Relaxed surfaces of BaSr3In6Ga2Ge15 (R3)

Miller indices refer to the conventional cell with roughly a = 15.8 Å, c = 19.3 Å. A slab's termination, or an adsorbate's site, needn't be the most stable one. Unless it was free, the lattice is the bulk crystal's, which may come from another functional.

A (11-20) slab (4 Ba, 8 Ga, 60 Ge, 24 In and 12 Sr atoms), relaxed in r2SCAN with the first 44 atoms held:
108
Lattice="11.1689 0 0 -0.0953 15.7612 0 0 0 31.1457" pbc="T T F"
Ga 2.223 8.849 12.317
In 9.058 8.778 12.343
Ge 3.323 14.839 12.346
In 7.612 14.872 12.414
Sr 5.752 2.545 12.688
In 5.464 11.302 12.93
In 0.033 12.349 12.856
Ge 0.145 9.725 13.425
Sr 0.836 5.999 13.518
Ge 5.356 13.91 13.516
Ge 1.14 2.586 13.696
Ge 4.344 5.472 13.736
Ga 6.906 5.558 13.725
Ge 9.811 2.433 13.762
Ge 3.596 7.827 14.187
Ge 9.187 0.047 14.415
In 1.992 0.14 14.39
Ge 7.544 7.884 14.356
Ge 5.529 9.3 14.682
Sr 8.575 11.181 14.818
Ge 10.99 14.256 14.757
Ge 8.318 3.982 15.08
In 2.815 3.875 15.331
Sr 2.659 12.566 15.814
Ge -0.021 9.341 15.913
Ga 5.514 14.383 15.979
Ge 9.004 8.023 16.332
In 2.184 7.853 16.431
Ge 7.6 15.692 16.369
Ge 3.558 0.006 16.525
In 6.893 2.451 16.747
In 9.767 5.51 16.75
Ge 4.238 2.36 16.914
Ge 1.292 5.375 16.898
Sr 10.345 2.091 17.049
In 5.483 9.848 17.236
In 11.036 13.794 17.367
Ge 0.123 11.147 17.64
Ge 5.472 12.527 17.746
Sr 5.456 5.525 18.068
Ge 7.658 8.75 18.279
Ge 8.838 14.822 18.339
Ge 2.117 14.884 18.453
Ge 3.421 8.83 18.599
Ge 0.092 1.754 7.734
Ge 7.975 7.742 7.896
Ge 9.502 0.106 8.415
Sr 2.895 3.429 8.38
Ga 5.751 6.726 8.404
Ge 3.634 8.054 8.616
In 1.923 15.693 8.565
Ge 1.87 12.969 8.72
In 5.688 1.741 8.754
In 6.683 9.909 8.833
Ge 3.967 10.479 8.906
In 10.365 13.486 8.986
In 11.097 5.824 9.724
Ge 0.127 3.199 9.817
Ge 5.517 4.648 9.815
Sr 0.439 10.211 9.959
Ge 7.805 0.731 10.169
Ge 8.81 7.049 10.223
Sr 5.294 13.386 10.16
Ge 2.201 7.089 10.465
Ge 3.593 0.944 10.661
In 9.002 2.95 11.155
Ge 2.122 12.925 11.228
Ge 7.496 5.129 11.27
Ge 3.398 10.808 11.318
Ge 7.582 10.828 11.308
Ge 9.029 12.793 11.293
Ga 2.086 2.945 11.441
Ge 3.504 5.064 11.359
Ba 0.012 0.158 11.55
Ba 5.567 7.919 11.566
Ba 5.653 0.079 19.14
Ba -0.026 7.826 19.147
Ge 3.463 2.905 19.229
Ge 2.168 4.987 19.173
In 9.123 10.831 19.21
Ge 7.62 2.989 19.297
Ge 9.101 4.924 19.301
Ga 1.995 10.781 19.312
Ge 3.451 12.856 19.275
Ge 7.454 12.994 19.282
Ga 2.123 1.02 20.216
In 9.186 0.881 20.284
In 7.577 6.942 20.349
Ge 3.403 6.952 20.25
Sr 5.693 10.378 20.536
In 0.199 4.289 20.811
In 5.411 3.598 20.976
Sr 0.561 13.86 21.097
Ge 0.185 1.653 21.709
Ge 5.344 6.264 21.715
Ge 1.265 10.643 21.739
Ge 4.121 13.182 21.735
Ga 6.642 13.427 21.717
Ge 9.983 10.137 21.834
Ge 8.885 12.318 21.829
Ge 3.687 15.65 21.906
Ge 7.388 0.013 22.14
Ge 9.418 7.754 22.106
In 1.772 7.986 22.227
Sr 8.592 3.469 22.313
Ge 5.512 1.401 22.647
Ge 11.072 6.224 22.866
In 2.769 11.716 23.866

A (11-20) slab (4 Ba, 8 Ga, 60 Ge, 24 In and 12 Sr atoms), relaxed in r2SCAN with the first 44 atoms held:
108
Lattice="11.1689 0 0 -0.0953 15.7612 0 0 0 31.1457" pbc="T T F"
Ga 2.223 8.849 12.317
In 9.058 8.778 12.343
Ge 3.323 14.839 12.346
In 7.612 14.872 12.414
Sr 5.752 2.545 12.688
In 5.464 11.302 12.93
In 0.033 12.349 12.856
Ge 0.145 9.725 13.425
Sr 0.836 5.999 13.518
Ge 5.356 13.91 13.516
Ge 1.14 2.586 13.696
Ge 4.344 5.472 13.736
Ga 6.906 5.558 13.725
Ge 9.811 2.433 13.762
Ge 3.596 7.827 14.187
Ge 9.187 0.047 14.415
In 1.992 0.14 14.39
Ge 7.544 7.884 14.356
Ge 5.529 9.3 14.682
Sr 8.575 11.181 14.818
Ge 10.99 14.256 14.757
Ge 8.318 3.982 15.08
In 2.815 3.875 15.331
Sr 2.659 12.566 15.814
Ge -0.021 9.341 15.913
Ga 5.514 14.383 15.979
Ge 9.004 8.023 16.332
In 2.184 7.853 16.431
Ge 7.6 15.692 16.369
Ge 3.558 0.006 16.525
In 6.893 2.451 16.747
In 9.767 5.51 16.75
Ge 4.238 2.36 16.914
Ge 1.292 5.375 16.898
Sr 10.345 2.091 17.049
In 5.483 9.848 17.236
In 11.036 13.794 17.367
Ge 0.123 11.147 17.64
Ge 5.472 12.527 17.746
Sr 5.456 5.525 18.068
Ge 7.658 8.75 18.279
Ge 8.838 14.822 18.339
Ge 2.117 14.884 18.453
Ge 3.421 8.83 18.599
Ge 0.093 1.733 7.745
Ge 7.982 7.738 7.896
Ge 9.511 0.089 8.438
Sr 2.901 3.415 8.386
Ga 5.755 6.731 8.405
Ge 3.636 8.065 8.613
In 1.911 15.667 8.574
In 5.701 1.742 8.745
Ge 1.869 12.946 8.719
In 6.694 9.905 8.838
Ge 3.973 10.484 8.911
In 10.353 13.455 8.98
In 11.1 5.825 9.715
Ge 0.129 3.197 9.814
Ge 5.515 4.651 9.815
Sr 0.402 10.204 9.984
Ge 7.809 0.729 10.175
Ge 8.811 7.046 10.223
Sr 5.304 13.395 10.165
Ge 2.201 7.095 10.458
Ge 3.604 0.942 10.648
In 9.007 2.949 11.154
Ge 2.119 12.925 11.228
Ge 7.494 5.126 11.269
Ge 3.396 10.811 11.319
Ge 7.582 10.826 11.307
Ge 9.03 12.79 11.29
Ga 2.086 2.941 11.439
Ge 3.501 5.066 11.358
Ba 0.01 0.151 11.556
Ba 5.567 7.911 11.571
Ba 5.643 0.06 19.172
Ge 3.466 2.909 19.229
Ge 2.159 4.985 19.175
Ba -0.019 7.829 19.153
In 9.123 10.832 19.209
Ge 7.608 2.997 19.296
Ge 9.094 4.925 19.3
Ga 1.998 10.786 19.307
Ge 3.452 12.857 19.272
Ge 7.457 12.994 19.279
Ga 2.124 1.025 20.21
Ge 3.393 6.952 20.246
In 9.177 0.881 20.269
In 7.583 6.945 20.353
Sr 5.689 10.392 20.537
In 0.179 4.3 20.814
In 5.405 3.606 20.981
Sr 0.575 13.901 21.133
Ge 0.18 1.659 21.676
Ge 5.339 6.271 21.703
Ge 1.273 10.655 21.733
Ge 4.137 13.187 21.728
Ga 6.659 13.458 21.717
Ge 9.995 10.144 21.834
Ge 8.893 12.325 21.814
Ge 3.632 15.636 21.925
Ge 9.426 7.761 22.105
Ge 7.433 0.027 22.19
In 1.775 8.001 22.234
Sr 8.586 3.378 22.337
Ge 5.501 1.373 22.581
Ge 11.079 6.231 22.868
In 2.77 11.741 23.861

A (11-23) slab (6 Ba, 12 Ga, 90 Ge, 36 In and 18 Sr atoms), relaxed in r2SCAN with the first 65 atoms held:
162
Lattice="11.1689 0 0 0.0477 25.017 0 0 0 30.4787" pbc="T T F"
Ge 3.323 9.421 12.242
In 7.612 9.346 12.251
Ge 9.092 7.152 12.509
In 1.897 7.146 12.606
Ge 4.296 16.082 12.886
Ga 6.858 16.065 12.972
Sr 8.575 23.25 12.977
Ge 3.46 18.479 13.177
Ge 7.457 18.508 13.28
Ge 5.472 20.048 13.332
Ba 11.092 10.05 13.45
Sr 0.789 16.122 13.455
Sr 10.249 4.009 13.62
Ge 3.366 1.701 13.712
In 5.464 25.004 13.687
Ge 7.593 1.603 13.774
Ge 4.143 4.051 13.917
Sr 2.659 21.868 13.978
In 6.798 4.181 14.057
In 2.136 12.774 14.297
Ge 3.373 10.408 14.541
Ge 8.956 12.814 14.489
Ge 7.61 10.737 14.566
In 11.036 20.008 14.654
In 11.202 24.744 14.704
Ge 9.716 7.021 14.98
Ge 7.497 14.733 14.98
Ge 3.548 14.912 14.98
Ge 1.044 7.035 15.146
Ge 2.117 18.634 15.346
Ge 8.838 18.762 15.324
Sr 5.657 8.004 15.425
Ge 8.985 0.979 15.654
Ge 2.057 1.066 15.697
Ga 5.514 21.14 15.651
In 2.72 5.077 15.855
In 5.435 11.381 15.937
Ge 11.101 12.796 15.872
Ge 10.99 22.339 15.915
Ge 8.223 5.282 16.035
Ba 5.522 17.555 15.962
Ge 5.356 23.626 15.978
Ga 1.956 9.138 16.195
Ge 5.481 13.978 16.221
In 9.023 9.28 16.307
Ga 2.175 16.365 16.538
In 9.01 16.362 16.462
Sr 5.361 1.959 16.558
Ge 1.196 3.117 16.785
Ge 3.463 20.185 16.793
Ge 7.6 20.358 16.77
In 9.672 3.215 16.959
Ge 0.075 10.589 17.043
Ge 0.097 15.037 17.02
Ge 3.323 24.444 17.228
In 7.612 24.369 17.237
Ge 9.092 22.175 17.496
In 1.897 22.169 17.592
Ge 4.249 6.088 17.873
Ga 6.811 6.071 17.958
Sr 8.527 13.256 17.964
Ge 3.413 8.485 18.164
Ge 7.409 8.514 18.266
Ge 5.425 10.054 18.318
Sr 0.741 6.128 18.441
Ge 4.027 1.032 7.65
Ge 7.528 3.734 7.892
Ga 6.467 1.411 8.125
Ge 8.604 11.218 8.152
Ge 5.439 5.167 8.332
Ge 3.794 3.373 8.458
Ba 11.151 20.059 8.74
Sr 0.586 0.236 8.981
In 7.352 13.598 9.001
Sr 8.111 7.095 9.133
In 0.072 9.657 9.142
In 6.256 10.185 9.096
Ge 4.735 14.244 9.139
Sr 10.843 14.279 9.208
Ge 9.157 22.882 9.156
Ge 3.537 20.107 9.278
Sr 2.868 7.321 9.397
Ge 7.801 20.746 9.372
Ge 4.299 11.963 9.52
In 2.615 22.505 9.791
Ge 7.596 24.747 9.803
Ge 3.669 24.984 9.929
Ge 1.097 17.047 9.956
Ge 8.755 3.724 10.141
In 11.107 4.886 10.132
Ge 2.199 3.541 10.352
Sr 5.857 18.026 10.413
Ge 9.161 10.901 10.594
Ge 2.219 11.043 10.566
Ga 5.474 6.009 10.744
In 2.84 15.125 10.776
In 5.533 21.343 10.837
Ge 10.983 7.415 10.875
Ge 11.186 22.797 10.924
Ge 8.34 15.329 11.01
Ge 10.06 17.077 10.96
Ba 5.609 2.544 11.136
Ge 5.385 8.496 11.105
Ga 2.129 19.106 11.129
Ge 5.607 23.983 11.177
In 8.993 1.346 11.418
In 9.047 19.531 11.431
Ga 2.211 1.313 11.563
Ge 1.302 13.074 11.737
Ge 3.416 5.131 11.838
Ge 7.638 5.279 11.768
In 9.7 13.157 12.001
Ge 0.097 0.047 12.087
Ge 0.267 20.62 12.085
Sr 5.383 12.774 12.727
Ba 11.004 0.175 18.257
Sr 10.529 19.343 18.258
In 5.305 14.986 18.653
Ge 7.568 16.559 18.735
Sr 2.647 11.776 18.811
Ge 3.28 16.794 18.765
Ge 4.167 19.158 18.971
In 6.962 19.176 19.088
Sr 5.378 22.407 19.155
In 2.098 2.736 19.34
Ge 8.952 2.798 19.511
Ge 3.363 0.283 19.6
Ge 7.512 0.717 19.571
In 11.034 9.95 19.697
In 11.16 14.815 19.801
Ge 7.323 4.64 19.95
Ge 3.63 4.844 19.964
Ge 9.692 22.039 19.969
Ge 1.037 22.113 20.1
Ge 8.796 8.684 20.298
Ge 2.164 8.649 20.393
In 5.34 1.808 20.595
Ga 5.313 11.092 20.685
Ge 9.011 16.225 20.675
In 2.234 19.871 20.766
Ge 11.076 2.744 20.949
Ge 11.177 12.333 20.889
Ge 5.083 13.589 20.91
Ge 2.059 16.099 20.87
Ba 5.504 7.558 20.963
Ga 1.529 24.38 20.992
In 9.145 6.177 21.133
Ga 1.996 6.253 21.223
Ge 7.731 10.664 21.207
Ge 8.096 20.498 21.186
In 9.244 24.426 21.197
Sr 5.374 17.041 21.277
Ge 5.477 4.234 21.625
In 9.929 18.574 21.622
In 7.586 14.25 21.68
Ge 0.082 5.018 21.991
Ge 3.437 10.099 21.994
Ge 9.144 12.245 22.239
In 2.299 12.51 22.311
Ge 1.275 18.026 22.279
Ge 11.165 0.7 22.427
Ge 3.545 14.829 22.539

A (11-23) slab (6 Ba, 12 Ga, 90 Ge, 36 In and 18 Sr atoms), relaxed in r2SCAN with the first 65 atoms held:
162
Lattice="11.1689 0 0 0.0477 25.017 0 0 0 30.4787" pbc="T T F"
Ge 3.323 9.421 12.242
In 7.612 9.346 12.251
Ge 9.092 7.152 12.509
In 1.897 7.146 12.606
Ge 4.296 16.082 12.886
Ga 6.858 16.065 12.972
Sr 8.575 23.25 12.977
Ge 3.46 18.479 13.177
Ge 7.457 18.508 13.28
Ge 5.472 20.048 13.332
Ba 11.092 10.05 13.45
Sr 0.789 16.122 13.455
Sr 10.249 4.009 13.62
Ge 3.366 1.701 13.712
In 5.464 25.004 13.687
Ge 7.593 1.603 13.774
Ge 4.143 4.051 13.917
Sr 2.659 21.868 13.978
In 6.798 4.181 14.057
In 2.136 12.774 14.297
Ge 3.373 10.408 14.541
Ge 8.956 12.814 14.489
Ge 7.61 10.737 14.566
In 11.036 20.008 14.654
In 11.202 24.744 14.704
Ge 9.716 7.021 14.98
Ge 7.497 14.733 14.98
Ge 3.548 14.912 14.98
Ge 1.044 7.035 15.146
Ge 2.117 18.634 15.346
Ge 8.838 18.762 15.324
Sr 5.657 8.004 15.425
Ge 8.985 0.979 15.654
Ge 2.057 1.066 15.697
Ga 5.514 21.14 15.651
In 2.72 5.077 15.855
In 5.435 11.381 15.937
Ge 11.101 12.796 15.872
Ge 10.99 22.339 15.915
Ge 8.223 5.282 16.035
Ba 5.522 17.555 15.962
Ge 5.356 23.626 15.978
Ga 1.956 9.138 16.195
Ge 5.481 13.978 16.221
In 9.023 9.28 16.307
Ga 2.175 16.365 16.538
In 9.01 16.362 16.462
Sr 5.361 1.959 16.558
Ge 1.196 3.117 16.785
Ge 3.463 20.185 16.793
Ge 7.6 20.358 16.77
In 9.672 3.215 16.959
Ge 0.075 10.589 17.043
Ge 0.097 15.037 17.02
Ge 3.323 24.444 17.228
In 7.612 24.369 17.237
Ge 9.092 22.175 17.496
In 1.897 22.169 17.592
Ge 4.249 6.088 17.873
Ga 6.811 6.071 17.958
Sr 8.527 13.256 17.964
Ge 3.413 8.485 18.164
Ge 7.409 8.514 18.266
Ge 5.425 10.054 18.318
Sr 0.741 6.128 18.441
Ge 4.064 1.027 7.643
Ge 7.567 3.746 7.884
Ga 6.502 1.429 8.126
Ge 8.612 11.239 8.146
Ge 5.457 5.132 8.351
Ge 3.808 3.354 8.454
Ba 11.156 20.075 8.739
Sr 0.56 0.223 8.988
In 7.313 13.588 9.026
Ge 4.694 14.289 9.037
Sr 8.11 7.103 9.146
In 0.071 9.676 9.121
In 6.253 10.228 9.1
Sr 10.844 14.257 9.213
Ge 9.166 22.885 9.152
Ge 3.534 20.116 9.284
Sr 2.863 7.338 9.407
Ge 7.798 20.751 9.355
Ge 4.306 12.008 9.531
In 2.614 22.51 9.802
Ge 7.607 24.749 9.806
Ge 3.666 24.987 9.918
Ge 1.093 17.046 9.964
In 11.114 4.906 10.103
Ge 8.772 3.726 10.152
Ge 2.195 3.55 10.338
Sr 5.818 18.032 10.425
Ge 9.153 10.913 10.593
Ge 2.241 11.057 10.574
Ga 5.475 6.013 10.741
In 2.85 15.118 10.765
In 5.54 21.351 10.835
Ge 10.983 7.436 10.87
Ge 10.038 17.076 10.91
Ge 11.186 22.797 10.933
Ge 8.34 15.314 11.02
Ba 5.614 2.543 11.137
Ge 5.388 8.51 11.078
Ga 2.124 19.112 11.131
Ge 5.609 23.992 11.17
In 8.998 1.347 11.424
In 9.034 19.53 11.42
Ga 2.217 1.318 11.557
Ge 1.309 13.078 11.742
Ge 3.417 5.13 11.832
Ge 7.637 5.278 11.769
In 9.711 13.154 12.01
Ge 0.104 0.051 12.09
Ge 0.252 20.612 12.084
Sr 5.368 12.764 12.735
Ba 11.006 0.175 18.259
Sr 10.516 19.329 18.262
In 5.307 14.986 18.649
Ge 7.564 16.566 18.732
Ge 3.281 16.789 18.761
Sr 2.649 11.753 18.859
Ge 4.16 19.152 18.968
In 6.95 19.178 19.089
Sr 5.377 22.41 19.162
In 2.096 2.737 19.339
Ge 8.952 2.792 19.51
Ge 3.367 0.289 19.596
Ge 7.511 0.711 19.574
In 11.034 9.944 19.693
In 11.145 14.802 19.8
Ge 7.328 4.639 19.947
Ge 3.627 4.847 19.963
Ge 9.696 22.033 19.969
Ge 1.039 22.112 20.1
Ge 8.8 8.684 20.293
Ge 2.161 8.656 20.393
In 5.342 1.81 20.604
Ga 5.305 11.066 20.716
Ge 8.983 16.197 20.682
In 2.221 19.859 20.759
Ge 11.074 2.74 20.949
Ge 11.184 12.329 20.878
Ge 5.053 13.571 20.885
Ge 2.047 16.083 20.864
Ba 5.507 7.564 20.984
Ga 1.535 24.382 20.994
In 9.151 6.178 21.124
Ga 1.989 6.258 21.216
Ge 7.719 10.65 21.214
Ge 8.097 20.496 21.184
In 9.246 24.422 21.2
Sr 5.363 17.01 21.288
Ge 5.477 4.239 21.624
In 9.907 18.549 21.618
In 7.557 14.202 21.654
Ge 0.081 5.014 22
Ge 3.469 10.021 22.07
Ge 9.144 12.228 22.224
In 2.306 12.442 22.326
Ge 1.258 18.009 22.264
Ge 11.166 0.697 22.431
Ge 3.525 14.795 22.527

A (12-32) slab (6 Ba, 12 Ga, 90 Ge, 36 In and 18 Sr atoms), relaxed in r2SCAN with the first 59 atoms held:
162
Lattice="15.7615 0 0 -0.0676 19.3725 0 0 0 29.3213" pbc="T T F"
Ge 2.267 0.489 12.23
In 13.264 10.019 12.296
Sr 3.181 7.773 12.463
Sr 5.425 2.144 12.576
Sr 9.841 10.584 12.578
Ge 12.426 1.915 12.81
In 5.779 11.284 13.017
In 9.748 1.495 13.098
In 6.877 5.267 13.08
Ge 7.804 7.758 13.14
Ge 3.13 11.645 13.056
Ga 8.7 14.965 13.266
Ge 7.67 17.281 13.305
Ge 12.849 4.267 13.581
Ga 2.772 14.071 13.643
Ge 2.881 4.415 13.687
Ge 12.722 14.058 13.792
Ga 14.282 0.501 13.872
Ge 1.325 10.145 13.925
Ge 10.187 7.592 14.039
Ge 6.855 13.473 14.235
Ge 14.683 15.644 14.178
Ge 5.311 17.336 14.164
Ge 8.636 3.597 14.269
In 0.774 6.021 14.272
Ge 13.113 11.693 14.41
In 2.342 1.883 14.496
Ge 6.241 9.127 14.486
Ge 9.131 18.805 14.606
Ge 4.853 5.224 14.834
Ge 10.63 14.824 14.838
Ge 4.837 14.918 14.844
In 10.739 5.101 14.953
Ge 14.701 4.348 15.229
Ge 0.793 14.322 15.186
Ge 13.743 17.769 15.16
Ge 15.578 2.027 15.358
In 15.585 11.834 15.421
Ge 1.708 8.209 15.496
In 11.134 17.343 15.573
In 4.333 7.689 15.746
Sr 2.375 17.281 15.905
Sr 13.74 8.671 15.99
Ge 10.324 8.979 16.118
Sr 4.534 11.62 16.187
Ga 5.381 18.804 16.265
Ge 7.771 0.323 16.434
In 7.874 10.029 16.402
Ge 7.901 2.78 16.487
Ba 7.772 6.422 16.531
Ge 7.731 12.676 16.45
Ba 7.758 16.117 16.543
Ge 3.864 1.347 16.63
In 11.604 11.286 16.551
Ge 10.08 13.394 16.793
In 5.383 3.553 16.858
Sr 11.062 1.307 17.026
Sr 1.961 4.118 17.141
Sr 13.238 15.05 17.139
In 14.024 17.607 7.902
Ge 11.702 10.614 8.03
Sr 11.475 14.912 8.162
Ge 15.357 4.479 8.401
Ge 11.254 18.058 8.534
In 14.277 11.425 8.571
Ge 15.415 13.877 8.948
Ga 0.469 2.22 8.963
In 2.081 8.069 8.992
Sr 14.238 7.597 9.064
In 9.294 12.369 9.13
Ge 2.122 14.35 9.215
Sr 1.797 17.933 9.333
Ge 6.773 2.651 9.357
Ge 4.581 8.437 9.446
Ga 10.692 0.861 9.465
Ge 13.054 4.459 9.493
Ge 0.718 10.245 9.647
Ge 5.173 17.906 9.608
Ge 14.642 0.442 9.682
Ge 5 0.943 9.661
In 10.845 8.608 9.814
Ge 5.105 10.708 9.809
Ge 1.2 5.757 9.915
Ge 9.621 17.012 9.922
Ga 6.419 7.011 9.985
Ge 13.996 15.55 9.974
Ge 2.73 1.863 10.151
In 2.785 11.941 10.246
Ge 12.763 2.019 10.294
Ge 12.05 11.528 10.398
Ge 8.613 1.529 10.607
Ge 5.966 4.679 10.599
Ge 8.184 8.565 10.716
Ge 7.355 10.958 10.669
Ge 9.461 14.732 10.839
In 7.556 18.41 10.804
In 3.29 4.391 10.939
Sr 10.314 4.389 11.333
In 12.054 14.092 11.256
Sr 5.93 15.106 11.438
Ge 2.339 15.418 11.52
Ga 13.347 5.789 11.678
Sr 12.494 17.899 11.724
Ge 15.683 6.768 11.836
Ge 0.058 9.272 11.841
In 15.682 16.475 11.864
Ge 15.584 19.147 11.88
Ba 15.603 3.275 12.002
In 3.782 17.729 12
Ba 15.624 12.836 12.082
Ge 11.901 7.743 12.228
Ge 4.447 14.811 17.339
In 13.647 4.689 17.571
Ge 10.987 5.149 17.613
Ge 15.611 1.262 17.711
In 1.808 14.346 17.706
In 14.701 18.088 17.678
Ga 0.884 8.399 17.822
Ge 15.615 10.716 17.819
Ge 4.876 17.148 18.136
Ga 10.63 7.615 18.27
Ge 10.74 17.3 18.269
Ge 4.822 7.498 18.373
Ga 6.249 13.391 18.438
Ge 9.233 3.646 18.527
Ge 2.242 1.179 18.625
Ge 14.741 6.945 18.637
Ge 6.776 9.092 18.741
Ge 13.217 10.687 18.652
In 8.679 18.941 18.929
Ge 0.625 16.362 18.988
Ge 13.871 2.428 19.117
Ge 5.209 5.114 19.101
Ge 1.235 12.251 19.193
In 10.095 14.796 19.178
In 2.7 17.99 19.338
Sr 5.66 1.269 19.472
Ge 2.717 8.15 19.519
Ge 12.747 8.38 19.509
Sr 9.148 11.299 19.615
Ge 12.703 17.898 19.587
Ge 5.874 11.259 19.743
Ge 7.497 15.085 19.746
In 3.365 10.72 19.792
Ge 6.681 17.307 19.843
In 7.753 5.563 19.915
Ge 8.755 8.043 19.977
In 11.861 0.986 20.327
Ge 9.317 1.87 20.348
Ga 13.04 12.467 20.359
In 0.19 3.483 20.509
Sr 12.44 5.508 20.495
Ge 15.656 6.062 20.822
Ge 15.363 13.211 20.764
In 3.2 4.767 20.865
Ba 15.6 9.514 20.936
Ba 15.55 19.109 20.936
Ge 2.51 2.085 20.985
In 12.71 15.576 21.06
Ge 15.441 15.571 21.174
Ge 11.069 13.53 21.396
Ge 2.07 7.042 21.693

A (3-1-21) slab (6 Ba, 12 Ga, 90 Ge, 36 In and 18 Sr atoms), relaxed in r2SCAN with the first 65 atoms held:
162
Lattice="11.1689 0 0 0.143 24.9314 0 0 0 30.491" pbc="T T F"
Ge 3.418 5.589 12.192
Ge 9.128 7.78 12.489
Ge 2.2 7.797 12.584
Ga 7.049 23.938 12.941
Ge 4.487 24.016 12.903
Sr 5.752 2.192 12.968
Ge 7.687 21.531 13.081
Sr 2.802 16.629 13.184
Ge 5.672 20.085 13.222
Ge 3.739 21.639 13.224
Sr 0.979 23.585 13.277
Ba 11.188 5 13.42
Ge 3.606 13.367 13.527
Ga 5.657 14.854 13.606
Sr 10.392 11.225 13.692
Ge 7.743 13.489 13.651
Sr 8.718 18.258 13.69
Sr 5.504 7.644 13.816
Ge 4.286 11.012 13.905
In 6.941 10.978 14.092
Ga 2.051 2.257 14.338
Ge 3.469 4.342 14.361
In 9.118 2.252 14.518
Ge 0.288 20.082 14.548
Ge 7.706 4.519 14.639
Ge 11.133 15.362 14.723
Ge 1.339 8.158 14.877
Ge 3.508 0.29 14.996
Ge 7.504 0.226 15.081
In 9.815 8.077 15.061
Ga 2.366 21.264 15.321
In 9.201 21.323 15.273
Ge 9.235 13.999 15.54
In 5.607 18.743 15.519
In 2.04 13.918 15.594
Ge 5.499 16.084 15.791
In 2.863 10.077 15.887
In 0.176 17.773 15.921
Ba 5.712 22.439 15.928
Ge 0.171 2.449 16.006
In 5.53 3.809 15.977
In 2.232 5.957 16.107
Ge 8.366 10.056 16.16
Ge 5.52 1.107 16.344
Ge 9.051 5.827 16.254
Ge 2.308 23.579 16.421
Ge 9.029 23.674 16.51
Ge 9.859 11.943 16.918
Ge 7.784 19.643 16.864
Ge 3.557 19.751 16.904
Ge 1.187 11.82 17.029
In 11.083 0.026 17.105
Ge 0.027 4.71 17.07
In 7.755 15.522 17.141
Ge 3.466 15.575 17.195
Ge 9.175 17.765 17.492
Ge 2.248 17.783 17.588
Ga 6.954 8.992 17.945
Ge 4.392 9.07 17.907
Sr 5.8 12.178 17.971
Ge 7.592 6.585 18.084
Sr 2.706 1.683 18.188
Ge 5.577 5.139 18.225
Ge 3.643 6.693 18.227
Sr 0.884 8.639 18.281
Ge 7.799 11.559 7.532
Ge 3.924 14.204 7.743
Ga 6.37 13.544 7.949
Ge 3.283 3.376 8.167
Sr 5.494 16.944 8.211
Ge 8.011 3.731 8.265
Ge 5.721 10.49 8.251
Ge 3.656 11.726 8.298
Sr 0.767 12.959 8.625
Ba 0.134 20.117 8.671
Sr 11.047 2.13 8.884
Ga 5.57 4.183 9.027
In 6.953 1.352 9.051
Sr 2.78 6.606 9.067
Ge 0.285 9.985 9.242
Ge 3.612 19.481 9.155
Sr 8.417 6.96 9.27
Ge 7.77 19.651 9.344
Ge 1.394 23.14 9.546
Ge 11.126 5.339 9.623
Ge 4.46 1.761 9.685
In 8.906 17.292 9.823
Ge 7.511 15.006 9.9
Ga 2.404 17.473 9.862
In 9.082 11.147 10.002
Ge 3.553 15.234 10.105
In 5.59 8.744 10.376
Sr 5.729 22.109 10.437
In 10.099 23.228 10.418
Ge 9.154 4.039 10.519
Ga 2.251 11.107 10.452
In 2.09 3.855 10.611
In 2.78 0.063 10.784
Ge 5.496 5.994 10.837
In 0.11 7.855 10.893
In 5.634 18.71 10.949
Ge 0.174 17.408 10.997
In 2.311 21.013 11.039
Ge 8.253 0.143 11.099
Ba 5.65 12.445 11.094
Ge 9.091 20.799 11.16
Ge 8.942 13.572 11.389
Ge 5.68 16.012 11.357
Ge 2.23 13.564 11.46
Ge 7.718 9.641 11.814
Ge 9.783 1.971 11.929
Ge 3.595 9.685 11.911
Ge 1.114 1.792 12.038
Ge 11.255 19.694 12.046
In 11.1 14.94 12.092
In 7.724 5.521 12.233
Sr 10.834 20.626 18.205
Ba 11.247 14.934 18.288
Ga 5.703 24.81 18.534
Sr 8.739 3.203 18.601
Ge 3.606 23.346 18.589
Ge 7.758 23.446 18.623
Sr 5.485 17.644 18.829
Ge 4.355 20.966 18.953
In 7.085 20.927 19.177
Ga 2.107 12.291 19.367
Ge 3.574 14.399 19.419
Ge 0.229 5.184 19.531
In 9.099 12.312 19.55
Ge 10.913 0.581 19.717
Ge 7.688 14.68 19.767
Ge 1.452 18.025 19.896
Ge 3.6 10.333 19.969
Ge 7.465 10.271 20.081
In 9.893 18.028 20.145
In 9.212 6.505 20.235
Ga 2.331 6.34 20.352
Ge 5.518 1.301 20.528
Ge 9.312 23.922 20.462
In 5.433 3.952 20.66
In 2.464 20.289 20.708
In 1.948 24.058 20.679
Ba 5.662 7.544 20.996
Ge 0.169 12.561 20.966
In 5.596 13.497 20.986
In 0.13 2.947 21.066
Ge 9.511 15.621 21.091
Ge 2.219 8.681 21.248
Ge 9.159 8.916 21.235
In 1.969 15.747 21.176
Ge 10.186 21.743 21.199
Ge 8.525 20.014 21.259
Ge 7.909 4.575 21.644
Ge 5.505 10.893 21.604
Ge 3.499 0.882 21.763
In 7.838 0.86 21.794
Ge 2.645 3.096 21.905
In 0.2 10.138 21.889
Ge 1.193 22.017 22.173
Ge 3.612 5.231 22.26
Ge 11.158 14.487 22.509
Ge 9.191 2.936 22.7
